Relaxed surfaces of Fe4AlGe (P3m1)

Miller indices refer to the conventional cell with roughly a = 4.0 Å, c = 5.0 Å. A slab's termination, or an adsorbate's site, needn't be the most stable one. Unless it was free, the lattice is the bulk crystal's, which may come from another functional.

A (0001) slab with O added as an adsorbate (Al8Fe32Ge8O, net moment 61.4 μB), relaxed in RPBE with the first 26 atoms held:
49
Lattice="4.0828 7.0717 0 -4.0828 7.0717 0 0 0 24.1634" pbc="T T F"
Fe 0 7.032 6.088
Fe 0 14.103 6.088
Ge -2.041 8.394 6.563
Ge 2.041 8.394 6.563
Ge 0 4.606 6.69
Ge 0 11.678 6.69
Fe -2.041 5.987 7.334
Fe 2.041 5.987 7.334
Fe 0 2.294 7.387
Fe 0 9.366 7.387
Fe -2.041 3.544 8.238
Fe 2.041 3.544 8.238
Fe 0 -0.001 8.441
Fe 0 7.071 8.441
Fe 0 4.714 9.174
Fe -2.041 8.25 9.174
Fe 2.041 8.25 9.174
Fe 0 11.786 9.174
Al 0 2.357 9.871
Al -2.041 5.893 9.871
Al 2.041 5.893 9.871
Al 0 9.429 9.871
Fe 0 0 10.832
Fe -2.041 3.536 10.832
Fe 2.041 3.536 10.832
Fe 0 7.072 10.832
Ge -2.038 8.248 11.656
Ge 2.038 8.248 11.656
Ge 0 4.73 11.772
Ge 0 11.792 11.774
Fe -2.04 5.916 12.409
Fe 2.04 5.916 12.409
Fe 0 9.417 12.431
Fe 0 2.36 12.511
Fe -2.056 3.564 13.285
Fe 2.055 3.564 13.285
Fe 0 14.097 13.401
Fe 0 7.028 13.486
Fe -2.037 8.333 14.061
Fe 2.037 8.333 14.061
Fe 0 4.622 14.393
Fe 0 11.661 14.354
Al -2.112 6.072 14.91
Al 2.111 6.072 14.91
Al 0 9.22 15.019
Al 0 1.863 15.128
Fe -2.002 3.586 15.659
Fe 2.002 3.586 15.659
O -0.001 3.393 16.128
